Relaxed structures: Fm-3m NdTe(100) on Pca21 ZrO2(100)

5 cells of NdTe(100) on 4 of ZrO2(100), with [031] along [010]; the film is strained by +1.5% and +1.1% in the plane and −0.1% along its normal. The learned potential PET-MAD placed the film on the substrate, for up to three pairs of terminations. DFT then relaxed up to 6 Å on each side of the interface, with the rest of the substrate held and the rest of the film rigid, and the same atoms of each slab alone.

The interface (20 Nd, 112 O, 20 Te and 56 Zr atoms), relaxed in r2SCAN+rVV10:
208
Lattice="10.1283 0 0 0 10.1708 0 0 0 44.8" pbc="T T F"
O 0.026 3.837 7.273
O 5.09 3.837 7.273
O 0.026 8.922 7.273
O 5.09 8.922 7.273
O 2.509 1.144 7.455
O 7.573 1.144 7.455
O 2.509 6.23 7.455
O 7.573 6.23 7.455
Zr 1.216 2.555 8.222
Zr 6.281 2.555 8.222
Zr 1.216 7.64 8.222
Zr 6.281 7.64 8.222
Zr 3.831 5.036 8.378
Zr 8.895 5.036 8.378
Zr 3.831 10.122 8.378
Zr 8.895 10.122 8.378
O 2.74 3.485 9.077
O 7.804 3.485 9.077
O 2.74 8.57 9.077
O 7.804 8.57 9.077
O 0.097 1.267 9.334
O 5.161 1.267 9.334
O 0.097 6.352 9.334
O 5.161 6.352 9.334
O 0.111 3.8 9.871
O 5.176 3.8 9.871
O 0.111 8.885 9.871
O 5.176 8.885 9.871
O 2.765 0.863 10.2
O 7.83 0.863 10.2
O 2.765 5.948 10.2
O 7.83 5.948 10.2
Zr 3.851 2.543 10.819
Zr 8.916 2.543 10.819
Zr 3.851 7.628 10.819
Zr 8.916 7.628 10.819
Zr 1.19 5.065 11.107
Zr 6.254 5.065 11.107
Zr 1.19 10.15 11.107
Zr 6.254 10.15 11.107
O 2.206 3.311 11.702
O 7.27 3.311 11.702
O 2.206 8.397 11.702
O 7.27 8.397 11.702
O 4.886 1.264 12.12
O 9.95 1.264 12.12
O 4.886 6.349 12.12
O 9.95 6.349 12.12
O 4.88 3.803 12.442
O 9.944 3.803 12.442
O 4.88 8.888 12.442
O 9.944 8.888 12.442
O 2.175 0.709 12.913
O 7.239 0.709 12.913
O 2.175 5.795 12.913
O 7.239 5.795 12.913
Zr 1.179 2.551 13.449
Zr 6.244 2.551 13.449
Zr 1.179 7.636 13.449
Zr 6.244 7.636 13.449
Zr 3.885 0.008 13.773
Zr 8.949 0.008 13.773
Zr 3.885 5.094 13.773
Zr 8.949 5.094 13.773
O 2.889 3.252 14.309
O 7.954 3.252 14.309
O 2.889 8.337 14.309
O 7.954 8.337 14.309
O 0.195 1.271 14.837
O 5.259 1.271 14.837
O 0.195 6.357 14.837
O 5.259 6.357 14.837
O 0.195 3.814 15.021
O 5.259 3.814 15.021
O 0.195 8.9 15.021
O 5.259 8.9 15.021
O 2.889 0.709 15.549
O 7.954 0.709 15.549
O 2.889 5.795 15.549
O 7.954 5.795 15.549
Zr 3.885 2.551 16.085
Zr 8.949 2.551 16.085
Zr 3.885 7.636 16.085
Zr 8.949 7.636 16.085
Zr 1.179 0.008 16.409
Zr 6.244 0.008 16.409
Zr 1.179 5.094 16.409
Zr 6.244 5.094 16.409
O 2.175 3.252 16.945
O 7.239 3.252 16.945
O 2.175 8.337 16.945
O 7.239 8.337 16.945
O 4.869 1.271 17.473
O 9.934 1.271 17.473
O 4.869 6.357 17.473
O 9.934 6.357 17.473
O 4.869 3.814 17.657
O 9.934 3.814 17.657
O 4.869 8.9 17.657
O 9.934 8.9 17.657
O 2.175 0.709 18.185
O 7.239 0.709 18.185
O 2.175 5.795 18.185
O 7.239 5.795 18.185
Zr 1.179 2.551 18.721
Zr 6.244 2.551 18.721
Zr 1.179 7.636 18.721
Zr 6.244 7.636 18.721
Zr 3.885 0.008 19.045
Zr 8.949 0.008 19.045
Zr 3.885 5.094 19.045
Zr 8.949 5.094 19.045
O 2.889 3.252 19.581
O 7.954 3.252 19.581
O 2.889 8.337 19.581
O 7.954 8.337 19.581
O 0.19 1.258 20.056
O 5.229 1.301 20.107
O 0.193 6.336 20.062
O 5.265 6.35 20.084
O 0.197 8.871 20.325
O 5.301 8.918 20.251
O 0.162 3.8 20.361
O 5.245 3.831 20.352
O 2.889 0.732 20.819
O 7.901 0.8 20.792
O 2.887 5.786 20.834
O 7.918 5.815 20.79
Zr 3.977 7.603 21.32
Zr 3.851 2.559 21.403
Zr 8.882 2.569 21.375
Zr 8.965 7.558 21.375
Zr 1.195 0.005 21.631
Zr 6.198 0.094 21.663
Zr 1.256 4.976 21.71
Zr 6.253 5.093 21.725
O 2.123 3.156 22.278
O 7.216 3.317 22.308
O 7.512 8.681 22.317
O 2.452 8.515 22.35
O 9.903 1.219 22.566
O 10.078 6.271 22.637
O 4.969 6.359 22.724
O 4.771 1.252 22.765
O 5.013 8.836 22.752
O 10.126 8.787 22.937
O 4.82 3.843 23.061
O 9.875 3.75 23.195
O 7.5 6.107 23.333
O 2.029 0.685 23.521
O 7.107 0.871 23.506
O 2.309 5.785 23.469
Zr 1.327 7.472 23.937
Zr 8.749 9.987 23.895
Zr 3.724 9.843 24.038
Zr 1.003 2.321 24.105
Zr 6.15 2.588 24.129
Zr 6.298 7.71 24.081
Zr 8.918 5.196 24.35
Zr 3.945 5.036 24.48
O 7.965 8.563 24.943
O 2.346 3.497 25.027
O 7.431 3.874 24.976
O 2.775 8.312 25.048
O 9.698 1.039 25.207
O 5.306 9.126 25.206
O 5.425 6.22 25.293
O 0.134 6.528 25.279
Nd 3.01 2.518 26.997
Nd 6.481 4.758 26.97
Nd 4.374 8.551 27.111
Nd 8.821 0.567 27.339
Te 5.885 1.512 27.37
Te 9.746 3.6 27.429
Nd 0.189 6.662 27.549
Te 3.293 5.612 27.594
Te 1.546 9.699 27.656
Te 7.437 7.763 27.78
Nd 5.64 1.565 30.634
Te 2.595 2.571 30.552
Te 6.624 4.594 30.573
Te 4.583 8.682 30.619
Te 8.657 0.546 30.663
Nd 9.682 3.608 30.661
Nd 3.591 5.612 30.733
Nd 1.547 9.708 30.742
Te 0.554 6.652 30.758
Nd 7.627 7.629 30.794
Te 5.633 1.557 33.786
Te 9.684 3.591 33.786
Te 3.607 5.626 33.786
Te 7.658 7.66 33.786
Te 1.581 9.694 33.786
Nd 8.673 0.539 33.951
Nd 2.596 2.574 33.951
Nd 6.647 4.608 33.951
Nd 0.57 6.642 33.951
Nd 4.622 8.676 33.951
Nd 5.639 1.562 36.87
Nd 9.691 3.596 36.87
Nd 3.614 5.63 36.87
Nd 7.665 7.664 36.87
Nd 1.588 9.698 36.87
Te 8.678 0.544 37.297
Te 2.601 2.578 37.297
Te 6.652 4.612 37.297
Te 0.575 6.646 37.297
Te 4.626 8.681 37.297

The strained slab of Fm-3m NdTe(100) alone (20 Nd and 20 Te atoms), relaxed in r2SCAN+rVV10:
40
Lattice="10.1283 0 0 0 10.1708 0 0 0 24" pbc="T T F"
Te 5.295 1.394 7.032
Te 9.346 3.428 7.032
Te 3.269 5.462 7.032
Te 7.32 7.496 7.032
Te 1.243 9.53 7.032
Nd 8.333 0.377 7.519
Nd 2.256 2.411 7.519
Nd 6.308 4.445 7.519
Nd 0.231 6.479 7.519
Nd 4.282 8.513 7.519
Nd 5.293 1.392 10.264
Nd 9.345 3.426 10.264
Nd 3.268 5.46 10.264
Nd 7.319 7.494 10.264
Nd 1.242 9.529 10.264
Te 8.332 0.375 10.557
Te 2.255 2.409 10.557
Te 6.306 4.443 10.557
Te 0.229 6.477 10.557
Te 4.28 8.512 10.557
Te 5.292 1.395 13.542
Te 9.343 3.429 13.542
Te 3.266 5.463 13.542
Te 7.318 7.497 13.542
Te 1.241 9.532 13.542
Nd 8.332 0.377 13.706
Nd 2.255 2.411 13.706
Nd 6.306 4.445 13.706
Nd 0.229 6.48 13.706
Nd 4.281 8.514 13.706
Nd 5.298 1.399 16.625
Nd 9.35 3.434 16.625
Nd 3.273 5.468 16.625
Nd 7.324 7.502 16.625
Nd 1.247 9.536 16.625
Te 8.337 0.382 17.052
Te 2.26 2.416 17.052
Te 6.311 4.45 17.052
Te 0.234 6.484 17.052
Te 4.285 8.518 17.052
